Relaxed structures from a DFT study of Co(cyclo[CCHCHCHCH]) adsorbed on Co/Si-terminated CoSi2(110)

They can include metastable forms and reference structures, such as a clean host or a free molecule. Learned potentials proposed many of the starting structures, and made any amorphous part.

A slab (C5Co31H4Si60), relaxed in rev-vdW-DF2 with the first 54 atoms held:
100
Lattice="11.3475 0 0 -3.7825 10.6985 0 0 0 25" pbc="T T F"
Co 0 0 6
Si 6.935 0.446 6
Si 9.456 1.337 6
Co 5.043 1.783 6
Si 0.63 2.229 6
Si 3.152 3.12 6
Co -1.261 3.566 6
Si 5.674 4.012 6
Si 8.195 4.904 6
Co 3.783 5.349 6
Si -0.63 5.795 6
Si 1.891 6.687 6
Co -2.522 7.132 6
Si 4.413 7.578 6
Si 6.935 8.47 6
Co 2.522 8.915 6
Si -1.891 9.361 6
Si 0.63 10.253 6
Si 1.261 0.446 7.891
Co 8.195 0.892 7.891
Si 3.783 1.337 7.891
Si 6.304 2.229 7.891
Co 1.891 2.675 7.891
Si 8.826 3.12 7.891
Si 0 4.012 7.891
Co 6.935 4.458 7.891
Si 2.522 4.904 7.891
Si 5.043 5.795 7.891
Co 0.63 6.241 7.891
Si 7.565 6.687 7.891
Si -1.261 7.578 7.891
Co 5.674 8.024 7.891
Si 1.261 8.47 7.891
Si 3.782 9.361 7.891
Co -0.63 9.807 7.891
Si 6.304 10.253 7.891
Co 0 0 9.783
Si 6.935 0.446 9.783
Si 9.456 1.337 9.783
Co 5.043 1.783 9.783
Si 0.63 2.229 9.783
Si 3.152 3.12 9.783
Co -1.261 3.566 9.783
Si 5.674 4.012 9.783
Si 8.195 4.904 9.783
Co 3.783 5.349 9.783
Si -0.63 5.795 9.783
Si 1.891 6.687 9.783
Co -2.522 7.132 9.783
Si 4.413 7.578 9.783
Si 6.935 8.47 9.783
Co 2.522 8.915 9.783
Si -1.891 9.361 9.783
Si 0.63 10.253 9.783
Co 8.204 0.888 11.619
Si 3.832 1.343 11.634
Co 6.915 4.45 11.609
Co 5.689 8.053 11.607
Si 1.18 0.411 11.697
Si 6.313 2.222 11.693
Co 1.909 2.642 11.676
Si 8.825 3.123 11.687
Si -0.004 4.004 11.677
Si 2.542 4.895 11.691
Si 5.037 5.821 11.693
Co 0.642 6.233 11.674
Si 7.551 6.672 11.662
Si -1.27 7.541 11.676
Si 1.265 8.474 11.69
Si 3.777 9.356 11.701
Si 6.327 10.276 11.741
Co -0.7 9.804 11.811
Co 5.048 1.769 13.53
Si 0.561 2.316 13.532
Si -0.681 5.763 13.504
Si 1.933 6.709 13.506
Co 8.786 7.052 13.521
Si 6.905 8.435 13.523
Si 0.741 10.247 13.503
Si 6.998 0.48 13.567
Co 2.503 1.059 13.609
Si 9.396 1.299 13.57
Si 3.227 3.221 13.588
Co 10.061 3.557 13.565
Si 5.721 4.018 13.553
Si 8.122 4.838 13.558
Co 3.802 5.393 13.568
Si 4.511 7.615 13.577
Co 2.558 8.914 13.581
Co -0.002 0.049 13.673
Si -1.904 9.178 13.74
C -2.188 10.265 15.232
C 2.447 0.673 15.679
C -3.501 10.492 15.798
H 3.5 0.522 15.919
H 7.115 9.704 15.981
C 1.622 1.517 16.533
C 0.355 0.997 16.602
H 1.982 2.407 17.047
H -0.482 1.413 17.16

A slab (C5Co31H4Si60), relaxed in rev-vdW-DF2 with the first 54 atoms held:
100
Lattice="11.3475 0 0 -3.7825 10.6985 0 0 0 25" pbc="T T F"
Co 0 0 6
Si 6.935 0.446 6
Si 9.456 1.337 6
Co 5.043 1.783 6
Si 0.63 2.229 6
Si 3.152 3.12 6
Co -1.261 3.566 6
Si 5.674 4.012 6
Si 8.195 4.904 6
Co 3.783 5.349 6
Si -0.63 5.795 6
Si 1.891 6.687 6
Co -2.522 7.132 6
Si 4.413 7.578 6
Si 6.935 8.47 6
Co 2.522 8.915 6
Si -1.891 9.361 6
Si 0.63 10.253 6
Si 1.261 0.446 7.891
Co 8.195 0.892 7.891
Si 3.783 1.337 7.891
Si 6.304 2.229 7.891
Co 1.891 2.675 7.891
Si 8.826 3.12 7.891
Si 0 4.012 7.891
Co 6.935 4.458 7.891
Si 2.522 4.904 7.891
Si 5.043 5.795 7.891
Co 0.63 6.241 7.891
Si 7.565 6.687 7.891
Si -1.261 7.578 7.891
Co 5.674 8.024 7.891
Si 1.261 8.47 7.891
Si 3.782 9.361 7.891
Co -0.63 9.807 7.891
Si 6.304 10.253 7.891
Co 0 0 9.783
Si 6.935 0.446 9.783
Si 9.456 1.337 9.783
Co 5.043 1.783 9.783
Si 0.63 2.229 9.783
Si 3.152 3.12 9.783
Co -1.261 3.566 9.783
Si 5.674 4.012 9.783
Si 8.195 4.904 9.783
Co 3.783 5.349 9.783
Si -0.63 5.795 9.783
Si 1.891 6.687 9.783
Co -2.522 7.132 9.783
Si 4.413 7.578 9.783
Si 6.935 8.47 9.783
Co 2.522 8.915 9.783
Si -1.891 9.361 9.783
Si 0.63 10.253 9.783
Co 1.861 2.676 11.597
Co 6.936 4.446 11.598
Co 0.674 6.244 11.612
Si 3.753 9.342 11.63
Co -0.652 9.825 11.618
Si 6.335 10.269 11.64
Si 1.259 0.454 11.689
Co 8.207 0.865 11.7
Si 3.765 1.359 11.695
Si 6.286 2.236 11.699
Si 8.834 3.125 11.702
Si -0.009 4.028 11.697
Si 2.534 4.888 11.693
Si 5.055 5.785 11.718
Si 7.585 6.675 11.725
Si -1.218 7.575 11.661
Si 1.227 8.479 11.658
Co 5.679 8.044 11.821
Co 11.344 0 13.5
Si 6.764 0.508 13.525
Co 3.8 5.171 13.547
Co -2.314 6.961 13.515
Co 2.46 8.951 13.451
Si 9.527 1.449 13.575
Co 4.953 1.915 13.579
Si 0.607 2.265 13.569
Si 2.915 3.028 13.621
Co -1.274 3.701 13.579
Si 5.809 4.067 13.608
Si 8.093 4.84 13.564
Si 1.928 6.65 13.601
Si 4.26 7.468 13.64
Si 7.171 8.432 13.613
Si -1.826 9.319 13.576
Co 4.953 9.929 13.622
Si 0.562 10.307 13.562
Si -0.329 5.826 13.662
C 5.128 8.277 15.09
C 6.554 7.936 15.413
H 6.776 6.877 15.604
C 4.813 9.461 15.806
H 3.808 9.845 15.975
C 6.969 8.932 16.417
C 5.962 9.827 16.62
H 7.952 8.95 16.886
H 5.995 10.697 17.275

A slab (C5Co31H4Si60), relaxed in rev-vdW-DF2 with the first 54 atoms held:
100
Lattice="11.3475 0 0 -3.7825 10.6985 0 0 0 25" pbc="T T F"
Co 0 0 6
Si 6.935 0.446 6
Si 9.456 1.337 6
Co 5.043 1.783 6
Si 0.63 2.229 6
Si 3.152 3.12 6
Co -1.261 3.566 6
Si 5.674 4.012 6
Si 8.195 4.904 6
Co 3.783 5.349 6
Si -0.63 5.795 6
Si 1.891 6.687 6
Co -2.522 7.132 6
Si 4.413 7.578 6
Si 6.935 8.47 6
Co 2.522 8.915 6
Si -1.891 9.361 6
Si 0.63 10.253 6
Si 1.261 0.446 7.891
Co 8.195 0.892 7.891
Si 3.783 1.337 7.891
Si 6.304 2.229 7.891
Co 1.891 2.675 7.891
Si 8.826 3.12 7.891
Si 0 4.012 7.891
Co 6.935 4.458 7.891
Si 2.522 4.904 7.891
Si 5.043 5.795 7.891
Co 0.63 6.241 7.891
Si 7.565 6.687 7.891
Si -1.261 7.578 7.891
Co 5.674 8.024 7.891
Si 1.261 8.47 7.891
Si 3.782 9.361 7.891
Co -0.63 9.807 7.891
Si 6.304 10.253 7.891
Co 0 0 9.783
Si 6.935 0.446 9.783
Si 9.456 1.337 9.783
Co 5.043 1.783 9.783
Si 0.63 2.229 9.783
Si 3.152 3.12 9.783
Co -1.261 3.566 9.783
Si 5.674 4.012 9.783
Si 8.195 4.904 9.783
Co 3.783 5.349 9.783
Si -0.63 5.795 9.783
Si 1.891 6.687 9.783
Co -2.522 7.132 9.783
Si 4.413 7.578 9.783
Si 6.935 8.47 9.783
Co 2.522 8.915 9.783
Si -1.891 9.361 9.783
Si 0.63 10.253 9.783
Si 1.22 0.44 11.631
Co 8.184 0.895 11.629
Co 6.916 4.43 11.62
Co 0.62 6.252 11.642
Co 5.698 8.034 11.611
Si 3.844 1.357 11.659
Si 6.271 2.214 11.746
Si 8.83 3.127 11.703
Si -0.01 4.021 11.694
Si 2.537 4.947 11.696
Si 5.062 5.81 11.665
Si 7.581 6.663 11.702
Si -1.276 7.583 11.697
Si 1.267 8.473 11.676
Si 3.786 9.356 11.687
Co -0.652 9.838 11.672
Si 6.305 10.265 11.701
Co 1.935 2.681 11.79
Co 0.023 0 13.544
Si 0.512 2.195 13.496
Co 3.853 5.489 13.527
Si -0.6 5.786 13.549
Si 1.887 6.705 13.52
Si 6.92 8.455 13.544
Si 0.698 10.149 13.528
Si 6.969 0.476 13.553
Co 2.604 0.782 13.615
Si 9.408 1.311 13.561
Si 3.224 3.315 13.592
Co 10.064 3.575 13.58
Si 5.716 4.038 13.583
Si 8.112 4.867 13.574
Co 8.837 7.087 13.573
Si 4.524 7.687 13.584
Co 2.557 8.911 13.566
Si -1.919 9.282 13.628
Co 4.983 1.766 13.653
C 3.29 1.758 15.167
C 2.753 3.114 15.523
H 1.672 3.285 15.596
C 4.53 1.664 15.883
H 5.104 0.75 16.029
C 3.659 3.701 16.5
C 4.705 2.838 16.703
H 3.505 4.662 16.987
H 5.548 2.999 17.374

A slab (C5Co31H4Si60), relaxed in rev-vdW-DF2 with the first 54 atoms held:
100
Lattice="11.3475 0 0 -3.7825 10.6985 0 0 0 25" pbc="T T F"
Co 0 0 6
Si 6.935 0.446 6
Si 9.456 1.337 6
Co 5.043 1.783 6
Si 0.63 2.229 6
Si 3.152 3.12 6
Co -1.261 3.566 6
Si 5.674 4.012 6
Si 8.195 4.904 6
Co 3.783 5.349 6
Si -0.63 5.795 6
Si 1.891 6.687 6
Co -2.522 7.132 6
Si 4.413 7.578 6
Si 6.935 8.47 6
Co 2.522 8.915 6
Si -1.891 9.361 6
Si 0.63 10.253 6
Si 1.261 0.446 7.891
Co 8.195 0.892 7.891
Si 3.783 1.337 7.891
Si 6.304 2.229 7.891
Co 1.891 2.675 7.891
Si 8.826 3.12 7.891
Si 0 4.012 7.891
Co 6.935 4.458 7.891
Si 2.522 4.904 7.891
Si 5.043 5.795 7.891
Co 0.63 6.241 7.891
Si 7.565 6.687 7.891
Si -1.261 7.578 7.891
Co 5.674 8.024 7.891
Si 1.261 8.47 7.891
Si 3.782 9.361 7.891
Co -0.63 9.807 7.891
Si 6.304 10.253 7.891
Co 0 0 9.783
Si 6.935 0.446 9.783
Si 9.456 1.337 9.783
Co 5.043 1.783 9.783
Si 0.63 2.229 9.783
Si 3.152 3.12 9.783
Co -1.261 3.566 9.783
Si 5.674 4.012 9.783
Si 8.195 4.904 9.783
Co 3.783 5.349 9.783
Si -0.63 5.795 9.783
Si 1.891 6.687 9.783
Co -2.522 7.132 9.783
Si 4.413 7.578 9.783
Si 6.935 8.47 9.783
Co 2.522 8.915 9.783
Si -1.891 9.361 9.783
Si 0.63 10.253 9.783
Co 8.22 0.862 11.626
Si 3.836 1.352 11.63
Co 6.912 4.452 11.613
Co 0.627 6.254 11.64
Co 5.685 8.033 11.621
Si 1.187 0.42 11.66
Si 6.322 2.209 11.69
Si 8.801 3.115 11.662
Si -0.025 4.035 11.686
Si 2.526 4.911 11.696
Si 5.027 5.806 11.706
Si 7.564 6.681 11.691
Si -1.274 7.571 11.678
Si 1.265 8.479 11.695
Si 3.769 9.339 11.707
Co -0.652 9.848 11.687
Si 6.339 10.249 11.739
Co 1.882 2.64 11.8
Co 5.045 1.764 13.527
Co 9.982 3.58 13.513
Si -0.667 5.803 13.516
Si 1.855 6.666 13.549
Si -1.927 9.244 13.488
Si 6.99 0.443 13.565
Co 2.537 0.798 13.614
Si 9.407 1.3 13.558
Si 0.514 2.316 13.566
Si 3.257 3.181 13.554
Si 5.706 4.027 13.559
Si 8.086 4.898 13.574
Co 3.777 5.389 13.582
Co 8.796 7.113 13.565
Si 4.488 7.611 13.562
Si 6.87 8.481 13.575
Co 2.535 8.874 13.585
Si 0.73 10.223 13.562
Co 0.075 0.015 13.718
C 0.914 0.983 15.207
C 0.569 2.411 15.563
C 2.236 0.789 15.759
H -0.463 2.637 15.858
H -1.132 10.51 16.001
C 1.681 2.957 16.33
C 2.644 1.992 16.461
H 1.705 3.958 16.756
H 3.585 2.097 17.001
